Relaxed crystal structures

ZrTi2C2 (R-3m), relaxed in r2SCAN:
{"group": "R-3m", "cell": {"a": 3.184, "c": 22.965}, "sites": [["Zr", "3a", 0, 0, 0], ["Ti", "6c", 0, 0, 0.2246], ["C", "6c", 0, 0, 0.3973]]}

ZrTiSi4 (Amm2), relaxed in r2SCAN:
{"group": "Amm2", "cell": {"a": 3.613, "b": 3.604, "c": 14.269}, "sites": [["Zr", "2a", 0, 0, 0.104], ["Ti", "2b", 0.5, 0, 0.894], ["Si", "2a", 0, 0, 0.7545], ["Si", "2b", 0.5, 0, 0.2546], ["Si", "2a", 0, 0, 0.4335], ["Si", "2b", 0.5, 0, 0.5425]]}

ZrTiAl6 (P4/mmm), relaxed in r2SCAN:
{"group": "P4/mmm", "cell": {"a": 3.887, "c": 8.772}, "sites": [["Zr", "1a", 0, 0, 0], ["Ti", "1d", 0.5, 0.5, 0.5], ["Al", "1c", 0.5, 0.5, 0], ["Al", "1b", 0, 0, 0.5], ["Al", "4i", 0, 0.5, 0.258]]}

Ti6TaC7 (R-3), relaxed in r2SCAN:
{"group": "R-3", "cell": {"a": 8.138, "c": 7.531}, "sites": [["Ta", "3a", 0, 0, 0], ["Ti", "18f", 0.4292, 0.1425, -0.0013], ["C", "3b", 0, 0, 0.5], ["C", "18f", 0.4273, 0.1423, 0.5007]]}

Ti3TaC4 (C2/m), relaxed in r2SCAN:
{"group": "C2/m", "cell": {"a": 10.232, "b": 3.089, "c": 5.344, "beta": 100.06}, "sites": [["Ta", "2a", 0, 0, 0], ["Ti", "2d", 0, 0.5, 0.5], ["Ti", "4i", 0.2486, 0, 0.747], ["C", "4i", 0.1255, 0, 0.3769], ["C", "4i", 0.374, 0, 0.1268]]}
